Relaxed crystal structures

TbAuAs2 (Cmce), relaxed in r2SCAN:
{"group": "Cmce", "cell": {"a": 5.652, "b": 5.667, "c": 20.498}, "sites": [["Tb", "8f", 0, 0.2389, 0.1159], ["Au", "8e", 0.25, 0.4699, 0.25], ["As", "8d", 0.2751, 0, 0], ["As", "8f", 0, 0.2398, 0.345]]}

K3Au3As2 (R-3m), relaxed in r2SCAN:
{"group": "R-3m", "cell": {"a": 6.147, "c": 20.286}, "sites": [["K", "3b", 0, 0, 0.5], ["K", "6c", 0, 0, 0.0849], ["Au", "9e", 0.5, 0, 0], ["As", "6c", 0, 0, 0.2458]]}

CsK2Au3As2 (R-3m), relaxed in r2SCAN:
{"group": "R-3m", "cell": {"a": 6.261, "c": 20.644}, "sites": [["Cs", "3b", 0, 0, 0.5], ["K", "6c", 0, 0, 0.0847], ["Au", "9e", 0.5, 0, 0], ["As", "6c", 0, 0, 0.2492]]}

Cs2AuAlAs2 (Ibam), relaxed in r2SCAN:
{"group": "Ibam", "cell": {"a": 6.98, "b": 16.623, "c": 6.598}, "sites": [["Cs", "8j", 0.7294, 0.1715, 0], ["Al", "4a", 0, 0, 0.25], ["Au", "4d", 0.5, 0, 0], ["As", "8j", 0.197, 0.0808, 0]]}

CsAu2As (Fd-3m), relaxed in r2SCAN:
{"group": "Fd-3m", "origin": 2, "cell": {"a": 11.065}, "sites": [["As", "8a", 0.125, 0.125, 0.125], ["Au", "16c", 0, 0, 0], ["Cs", "8b", 0.375, 0.375, 0.375]]}

CsAu2As (Pnma), relaxed in r2SCAN:
{"group": "Pnma", "cell": {"a": 8.778, "b": 6.713, "c": 10.094}, "sites": [["Cs", "4c", 0.8513, 0.25, 0.6645], ["Au", "4a", 0, 0, 0], ["Au", "4c", 0.3671, 0.25, 0.2278], ["As", "4c", 0.1053, 0.25, 0.1498]]}

RbAu2As (Pnma), relaxed in r2SCAN:
{"group": "Pnma", "cell": {"a": 8.869, "b": 6.503, "c": 9.63}, "sites": [["Rb", "4c", 0.8384, 0.25, 0.6709], ["Au", "4a", 0, 0, 0], ["Au", "4c", 0.3853, 0.25, 0.2241], ["As", "4c", 0.1236, 0.25, 0.1514]]}

CsAu2As (P41212), relaxed in r2SCAN:
{"group": "P4_12_12", "cell": {"a": 7.562, "c": 10.018}, "sites": [["Cs", "4a", 0.7326, 0.7326, 0], ["As", "4a", 0.3639, 0.3639, 0], ["Au", "8b", 0.2474, 0.1281, 0.1405]]}

CsAu2As (P4/nmm), relaxed in r2SCAN:
{"group": "P4/nmm", "origin": 2, "cell": {"a": 6.18, "c": 6.432}, "sites": [["Cs", "2b", 0.75, 0.25, 0.5], ["Au", "4d", 0, 0, 0], ["As", "2c", 0.25, 0.25, 0.1944]]}

CsAu2As (Cmcm), relaxed in r2SCAN:
{"group": "Cmcm", "cell": {"a": 4.758, "b": 14.794, "c": 7.595}, "sites": [["Cs", "4c", 0, 0.3615, 0.25], ["Au", "4a", 0, 0, 0], ["Au", "4c", 0, 0.6457, 0.25], ["As", "4c", 0, 0.1055, 0.25]]}

CsAu2As (Pnma), relaxed in r2SCAN:
{"group": "Pmcn", "cell": {"a": 4.704, "b": 15.212, "c": 7.452}, "sites": [["Cs", "4c", 0.25, 0.441, 0.7462], ["Au", "4c", 0.25, 0.2533, 0.0103], ["Au", "4c", 0.75, 0.3214, 0.3539], ["As", "4c", 0.25, 0.3603, 0.2577]]}
